Relaxed surfaces of CoSn (P6/mmm)

Miller indices refer to the conventional cell with roughly a = 5.3 Å, c = 4.3 Å. A slab's termination, or an adsorbate's site, needn't be the most stable one. Unless it was free, the lattice is the bulk crystal's, which may come from another functional.

A (10-10) slab (18 Co and 18 Sn atoms, net moment 0.7 μB), relaxed in r2SCAN:
36
Lattice="5.299 0 0 0 8.5819 0 0 0 27.8169" pbc="T T F"
Sn 0.044 4.291 7.131
Co 2.678 4.291 7.298
Sn 2.702 2.069 8.421
Sn 2.702 6.513 8.421
Co 1.418 0 9.44
Co 1.402 4.291 9.419
Co 4.044 4.291 9.402
Co 3.961 0 9.517
Sn 0.054 2.13 10.027
Sn 0.054 6.452 10.027
Co 0.125 4.291 11.625
Sn 2.773 4.291 11.614
Co 0.135 0 11.67
Sn 2.771 0 11.721
Sn 0.176 2.144 13.129
Sn 0.176 6.437 13.129
Co 1.513 4.291 13.868
Co 4.149 4.291 13.879
Co 1.499 0 13.952
Co 4.155 0 13.95
Sn 2.834 2.145 14.69
Sn 2.834 6.437 14.69
Sn 0.254 4.291 16.092
Co 2.89 4.291 16.146
Sn 0.237 0 16.2
Co 2.874 0 16.226
Sn 2.992 2.181 17.788
Sn 2.992 6.401 17.788
Co 4.384 4.291 18.3
Co 1.642 0 18.422
Co 4.296 0 18.419
Co 1.616 4.291 18.366
Sn 0.31 2.267 19.403
Sn 0.31 6.315 19.403
Co 0.479 0 20.438
Sn 3.082 0 20.707

A (11-20) slab (24 Co and 24 Sn atoms), relaxed in r2SCAN:
48
Lattice="8.5819 0 0 0 9.2522 0 0 0 24.6173" pbc="T T F"
Co 0 2.214 7.597
Co 4.291 7.037 7.597
Sn 2.274 3.055 8.189
Sn 6.308 3.055 8.189
Sn 2.016 6.198 8.188
Sn 6.566 6.198 8.188
Sn 4.291 0.109 8.435
Sn 0 9.143 8.436
Co 0 4.545 8.478
Co 4.291 4.708 8.478
Co 4.291 2.334 9.612
Co 0 6.919 9.612
Co 0 2.333 9.813
Co 4.291 6.919 9.813
Co 0 0.026 11.041
Sn 2.2 1.538 10.967
Sn 6.382 1.538 10.967
Sn 4.291 4.574 11.007
Sn 0 4.677 11.007
Sn 2.091 7.714 10.966
Sn 6.491 7.714 10.966
Co 4.291 9.226 11.041
Co 0 2.343 12.267
Co 4.291 6.909 12.267
Co 0 6.97 12.35
Co 4.291 2.283 12.351
Sn 0 0.051 13.61
Co 4.291 4.6 13.576
Co 0 4.652 13.576
Sn 4.291 9.201 13.61
Sn 2.091 3.088 13.651
Sn 6.491 3.088 13.651
Sn 2.2 6.164 13.65
Sn 6.382 6.164 13.65
Co 4.291 2.293 14.804
Co 0 6.96 14.804
Co 0 2.292 15.005
Co 4.291 6.96 15.005
Co 4.291 0.082 16.139
Co 0 9.171 16.139
Sn 0 4.517 16.181
Sn 4.291 4.735 16.182
Sn 2.016 1.572 16.429
Sn 6.566 1.572 16.429
Sn 2.274 7.681 16.429
Sn 6.308 7.681 16.429
Co 4.291 2.411 17.02
Co 0 6.84 17.02

A (11-21) slab (30 Co and 30 Sn atoms), relaxed in r2SCAN:
60
Lattice="9.2522 0 0 0 10.0181 0 0 0 25.349" pbc="T T F"
Sn 0 3.54 7.202
Co 0 8.778 7.419
Sn 1.629 0.631 8.057
Sn 7.623 0.631 8.057
Sn 3.082 5.591 8.129
Sn 6.171 5.591 8.129
Co 2.289 3.11 8.3
Co 6.963 3.11 8.3
Co 2.2 8.025 8.308
Co 7.052 8.025 8.308
Sn 4.626 2.413 9.197
Sn 0 7.225 9.391
Co 4.626 7.287 9.4
Co 0 2.341 9.451
Co 2.317 1.713 10.447
Co 6.935 1.713 10.447
Sn 3.139 9.236 10.362
Sn 6.113 9.236 10.362
Sn 1.526 4.225 10.483
Sn 7.726 4.225 10.483
Co 2.319 6.714 10.509
Co 6.933 6.714 10.509
Sn 0 0.941 11.521
Co 4.626 1.062 11.543
Co 0 6.014 11.631
Sn 4.626 6.002 11.563
Co 2.335 0.337 12.624
Co 6.918 0.337 12.624
Sn 3.105 2.847 12.675
Sn 6.147 2.847 12.675
Co 2.335 5.357 12.726
Co 6.917 5.357 12.726
Sn 1.553 7.856 12.676
Sn 7.7 7.856 12.676
Co 0 9.698 13.719
Co 4.626 4.631 13.807
Sn 0 4.752 13.829
Sn 4.626 9.709 13.788
Co 2.319 8.998 14.841
Co 6.933 8.998 14.841
Sn 1.525 1.469 14.867
Sn 7.727 1.469 14.867
Co 2.317 3.98 14.904
Co 6.935 3.98 14.904
Sn 3.139 6.475 14.989
Sn 6.113 6.475 14.989
Co 0 3.354 15.901
Co 4.626 8.424 15.95
Sn 0 8.486 15.959
Sn 4.626 3.282 16.153
Co 2.288 2.584 17.05
Co 6.964 2.584 17.05
Co 2.2 7.687 17.043
Co 7.052 7.687 17.043
Sn 3.082 0.102 17.22
Sn 6.17 0.102 17.22
Sn 1.629 5.063 17.294
Sn 7.623 5.063 17.294
Co 0 6.935 17.932
Sn 0 2.157 18.151

A (10-11) slab (24 Co and 24 Sn atoms), relaxed in r2SCAN:
48
Lattice="5.299 0 0 -0.2576 12.4536 0 0 0 26.7178" pbc="T T F"
Co 1.098 10.727 7.3
Co 3.805 10.834 7.373
Sn 2.71 0.53 7.979
Sn -0.057 6.795 7.997
Sn 0.011 2.893 8.612
Sn 2.521 9.015 8.631
Co 2.652 2.964 8.743
Co -0.131 9.259 8.721
Sn 2.579 5.545 9.108
Sn -0.191 11.882 9.257
Co 3.915 7.524 10.249
Co 1.425 1.342 10.278
Co 4.02 1.345 10.292
Co 1.25 7.524 10.268
Sn 2.708 3.381 11.289
Sn -0.058 9.557 11.283
Sn -0.008 5.886 11.749
Co 2.644 5.919 11.813
Co -0.133 12.142 11.844
Sn 2.515 12.13 11.785
Sn 0.072 2.273 12.299
Sn 2.595 8.479 12.304
Co 3.914 10.492 13.35
Co 1.386 4.292 13.369
Co 4.035 4.283 13.36
Co 1.264 10.502 13.358
Sn 0.186 0.059 14.42
Sn 2.705 6.306 14.414
Co 0.133 2.642 14.875
Sn 2.784 2.655 14.933
Co 2.655 8.866 14.905
Sn 0.009 8.899 14.97
Sn 0.059 5.227 15.436
Sn 2.591 11.403 15.43
Co 1.537 0.986 16.426
Co 4.132 0.989 16.441
Co 1.385 7.26 16.47
Co 4.05 7.26 16.45
Sn 0.191 2.903 17.462
Sn 2.72 9.239 17.61
Co 0.132 5.525 17.997
Co 2.648 11.821 17.975
Sn 2.779 5.77 18.088
Sn -0.01 11.892 18.106
Sn 2.847 1.8 18.741
Sn 0.057 7.99 18.721
Co 1.495 3.95 19.346
Co 4.202 4.058 19.419

A (11-21) slab (30 Co and 30 Sn atoms), relaxed in r2SCAN with the first 24 atoms held:
60
Lattice="9.2522 0 0 0 10.0181 0 0 0 24.2421" pbc="T T F"
Co 0 2.342 10.461
Sn 4.626 2.342 10.461
Sn 0 7.352 10.461
Co 4.626 7.352 10.461
Co 2.313 1.676 11.568
Co 6.939 1.676 11.568
Sn 1.523 4.18 11.568
Sn 7.729 4.18 11.568
Co 2.313 6.685 11.568
Co 6.939 6.685 11.568
Sn 3.103 9.189 11.568
Sn 6.149 9.189 11.568
Sn 0 1.009 12.675
Co 4.626 1.009 12.675
Co 0 6.018 12.675
Sn 4.626 6.018 12.675
Co 2.313 0.342 13.781
Co 6.939 0.342 13.781
Sn 3.103 2.847 13.781
Sn 6.149 2.847 13.781
Co 2.313 5.352 13.781
Co 6.939 5.352 13.781
Sn 1.523 7.856 13.781
Sn 7.729 7.856 13.781
Sn 3.113 1.762 6.99
Sn 6.139 1.762 6.99
Sn 1.513 6.771 6.99
Sn 7.739 6.771 6.99
Co 2.319 4.249 7.281
Co 6.934 4.249 7.281
Co 2.307 9.258 7.281
Co 6.945 9.258 7.281
Sn 0 3.626 8.146
Sn 4.626 8.635 8.146
Co 4.626 3.547 8.282
Co 0 8.556 8.282
Sn 1.492 0.544 9.325
Sn 7.76 0.544 9.325
Sn 3.134 5.553 9.325
Sn 6.118 5.553 9.325
Co 2.3 3.03 9.358
Co 6.952 3.03 9.358
Co 2.326 8.039 9.358
Co 6.926 8.039 9.358
Co 4.626 4.726 14.803
Co 0 9.735 14.803
Sn 0 4.751 14.927
Sn 4.626 9.76 14.927
Co 2.309 3.902 15.946
Co 6.943 3.902 15.946
Co 2.317 8.911 15.946
Co 6.935 8.911 15.946
Sn 1.685 1.354 16.204
Sn 7.567 1.354 16.204
Sn 2.941 6.364 16.204
Sn 6.311 6.364 16.204
Co 0 3.174 16.861
Co 4.626 8.183 16.861
Sn 4.626 3.474 17.006
Sn 0 8.483 17.006

A (10-11) slab (24 Co and 24 Sn atoms), relaxed in r2SCAN with the first 18 atoms held:
48
Lattice="5.299 0 0 -0.2576 12.4536 0 0 0 25.675" pbc="T T F"
Sn 0 2.957 10.761
Co 2.65 2.957 10.761
Co -0.129 9.184 10.761
Sn 2.521 9.184 10.761
Sn 2.59 5.532 11.273
Sn -0.188 11.759 11.273
Co 1.389 1.322 12.316
Co 4.039 1.322 12.316
Co 1.26 7.549 12.316
Co 3.91 7.549 12.316
Sn 2.709 3.339 13.359
Sn -0.069 9.566 13.359
Sn 0 5.914 13.871
Co 2.65 5.914 13.871
Co -0.129 12.141 13.871
Sn 2.521 12.141 13.871
Sn 0.069 2.262 14.383
Sn 2.59 8.489 14.383
Sn -0.042 3.807 7.023
Sn 2.479 10.033 7.023
Sn 2.528 6.157 7.585
Sn -0.25 12.383 7.585
Co 2.644 0.036 7.751
Co 5.165 6.263 7.751
Sn 2.595 2.603 8.062
Sn 5.116 8.83 8.062
Co 3.917 4.576 9.241
Co 1.139 10.802 9.241
Co 1.267 4.589 9.252
Co 3.788 10.816 9.252
Sn 2.712 0.399 10.254
Sn -0.067 6.626 10.254
Co 1.366 4.277 15.414
Co 4.065 4.282 15.394
Co 1.287 10.509 15.394
Co 3.886 10.504 15.414
Sn 2.715 6.21 16.43
Sn -0.063 12.437 16.43
Co 0.137 2.609 16.985
Sn 2.781 2.801 17.041
Co 2.658 8.836 16.985
Sn 0.003 9.027 17.041
Sn 0.084 5.056 17.701
Sn 2.605 11.282 17.701
Co 1.516 0.99 18.313
Co 4.036 7.217 18.313
Co 4.22 1.112 18.407
Co 1.441 7.339 18.407

A (10-12) slab (36 Co and 36 Sn atoms), relaxed in r2SCAN:
72
Lattice="5.299 0 0 -0.5152 19.9855 0 0 0 25.9056" pbc="T T F"
Sn 4.786 19.576 6.957
Co 2.123 19.727 7.277
Sn -0.077 3.744 7.649
Sn -0.314 13.853 7.675
Co 1.081 7.72 8.129
Sn 2.565 2.194 8.33
Co 3.779 7.781 8.264
Co 0.868 17.888 8.313
Co 3.538 17.895 8.341
Sn 2.335 12.409 8.392
Sn 2.499 5.671 8.88
Sn 2.264 15.815 8.977
Co -0.152 5.894 9.057
Co -0.37 15.954 9.154
Sn 2.439 9.633 9.512
Sn 2.194 19.518 9.851
Co 1.24 3.769 10.02
Co 3.9 3.785 10.004
Co 0.99 13.896 10.118
Co 3.672 13.901 10.089
Sn -0.19 8.262 10.336
Sn -0.448 18.201 10.49
Sn -0.26 11.852 10.93
Sn -0.02 1.79 10.985
Co 2.631 1.803 11.039
Co 2.391 11.847 11.011
Sn -0.062 5.438 11.575
Sn -0.324 15.463 11.746
Co 1.147 9.821 11.887
Co 3.763 9.823 11.889
Co 0.863 19.784 12.088
Co 3.514 19.78 12.086
Sn 2.593 4.104 12.25
Sn 2.34 14.129 12.322
Sn 2.521 7.768 12.827
Co -0.129 7.762 12.865
Co -0.387 17.75 13.04
Sn 2.263 17.745 13.078
Sn 2.444 11.383 13.583
Sn 2.706 1.423 13.655
Co 1.269 5.733 13.819
Co 3.92 5.729 13.817
Co 1.021 15.69 14.016
Co 3.637 15.692 14.018
Sn -0.191 10.05 14.159
Sn 0.062 0.089 14.33
Sn 0.02 3.737 14.92
Co 2.667 3.724 14.867
Co 2.392 13.666 14.894
Sn -0.256 13.661 14.975
Sn -0.067 7.312 15.415
Sn -0.325 17.25 15.569
Co 1.111 11.611 15.816
Co 3.794 11.617 15.787
Co 1.399 1.742 15.901
Co 4.059 1.759 15.885
Sn 2.59 5.994 16.054
Sn 2.345 15.88 16.393
Co -0.145 9.558 16.751
Co -0.363 19.619 16.848
Sn 2.52 9.698 16.928
Sn 2.284 19.842 17.025
Sn 2.449 13.103 17.513
Sn 2.734 3.333 17.575
Co 1.246 7.618 17.564
Co 3.916 7.625 17.592
Co 1.005 17.732 17.641
Co 3.702 17.793 17.776
Sn -0.201 11.66 18.23
Sn 0.076 1.784 18.256
Co 2.661 5.786 18.628
Sn -0.002 5.937 18.947

A (10-12) slab (36 Co and 36 Sn atoms, net moment 1.3 μB), relaxed in r2SCAN with the first 30 atoms held:
72
Lattice="5.299 0 0 -0.5152 19.9855 0 0 0 28.1621" pbc="T T F"
Co -0.129 7.76 11.984
Sn 2.521 7.76 11.984
Co -0.386 17.753 11.984
Sn 2.263 17.753 11.984
Sn 2.709 1.397 12.634
Sn 2.451 11.39 12.634
Co 1.26 5.723 12.953
Co 3.91 5.723 12.953
Co 1.003 15.715 12.953
Co 3.652 15.715 12.953
Sn 0.069 0.055 13.272
Sn -0.188 10.048 13.272
Sn 0 3.685 13.922
Co 2.65 3.685 13.922
Sn -0.258 13.678 13.922
Co 2.392 13.678 13.922
Sn -0.069 7.315 14.571
Sn -0.327 17.308 14.571
Co 1.389 1.648 14.89
Co 4.039 1.648 14.89
Co 1.132 11.64 14.89
Co 3.781 11.64 14.89
Sn 2.59 5.973 15.209
Sn 2.332 15.966 15.209
Co -0.129 9.603 15.859
Sn 2.521 9.603 15.859
Co -0.386 19.595 15.859
Sn 2.263 19.595 15.859
Sn 2.709 3.24 16.509
Sn 2.451 13.232 16.509
Co 0.894 17.59 7.39
Co 3.54 17.602 7.369
Sn 2.314 15.412 7.764
Co -0.352 15.719 8.217
Sn 2.199 19.612 8.603
Co 0.983 13.683 9.084
Co 3.656 13.762 9.205
Sn -0.463 18.233 9.465
Sn 5.001 11.553 9.737
Sn 0.001 1.77 9.928
Co 2.639 1.773 10.073
Co 2.38 11.781 10.063
Sn -0.049 5.645 10.607
Sn -0.32 15.436 10.737
Co 0.899 19.783 11.04
Co 3.51 19.767 11.046
Co 1.112 9.78 11.06
Co 3.762 9.78 11.081
Sn 2.591 4.142 11.248
Sn 2.326 14.119 11.364
Co 1.26 7.587 16.807
Co 3.916 7.588 16.804
Co 1.015 17.568 16.811
Co 3.626 17.56 16.796
Sn 0.069 1.896 17.159
Sn -0.188 11.879 17.184
Co 2.644 5.549 17.749
Sn 0 5.599 17.847
Co 2.386 15.549 17.755
Sn -0.268 15.567 17.913
Sn -0.335 19.081 18.389
Sn -0.067 9.191 18.523
Co 1.366 3.556 18.716
Co 4.05 3.562 18.713
Sn 2.599 7.839 19.111
Sn 2.319 17.647 19.225
Co 0.091 1.474 19.697
Sn 2.754 1.677 19.871
Sn 2.699 5.103 20.405
Co 3.586 19.567 20.419
Co 0.904 19.569 20.625
Sn 0.052 3.63 21.12

A (22-41) slab (30 Co and 30 Sn atoms), relaxed in r2SCAN:
60
Lattice="9.2522 0 0 4.6261 8.9625 0 0 0 26.6527" pbc="T T F"
Sn 3.442 1.918 7.341
Co 4.666 4.074 7.926
Sn 9.22 4.124 7.872
Sn 12.271 6.021 8.03
Co 11.623 8.397 8.05
Co 6.967 8.592 7.998
Sn 6.131 6.181 8.08
Sn 9.28 8.192 8.93
Co 2.283 3.753 8.968
Co 6.929 3.927 9.012
Co 4.616 8.189 9.051
Sn 7.618 1.51 9.312
Sn 1.412 1.401 9.587
Sn 4.629 3.292 10.248
Co 6.938 7.867 10.212
Co 9.224 3.377 10.338
Co 11.607 7.857 10.274
Sn 10.796 5.416 10.788
Sn 7.747 5.463 10.812
Co 6.948 3.004 11.444
Co 2.293 2.997 11.489
Sn 4.644 7.45 11.455
Co 9.275 7.513 11.451
Sn 6.178 0.622 12.049
Sn 3.11 0.596 12.076
Co 4.622 2.632 12.738
Sn 9.235 2.593 12.746
Co 6.949 7.122 12.674
Co 11.575 7.121 12.671
Sn 3.081 4.675 13.338
Sn 6.172 4.67 13.314
Co 4.631 6.713 13.914
Sn 9.27 6.752 13.906
Co 2.304 2.223 13.978
Co 6.93 2.224 13.981
Sn 6.142 8.749 14.576
Sn 12.326 8.723 14.604
Co 9.23 1.831 15.201
Sn 4.608 1.895 15.198
Co 6.96 6.348 15.163
Co 11.557 6.341 15.208
Sn 10.758 3.881 15.841
Sn 7.708 3.929 15.864
Co 9.281 5.968 16.314
Co 2.314 1.478 16.44
Co 6.898 1.487 16.378
Sn 4.624 6.053 16.404
Sn 7.841 7.944 17.065
Sn 10.887 7.834 17.341
Co 4.637 1.156 17.601
Co 11.576 5.418 17.64
Sn 9.225 1.152 17.722
Co 6.97 5.592 17.685
Co 6.882 0.947 18.602
Sn 3.122 3.163 18.573
Sn 6.234 3.323 18.622
Co 2.285 0.752 18.654
Co 4.587 5.271 18.726
Sn 9.285 5.222 18.781
Sn 5.81 7.427 19.311
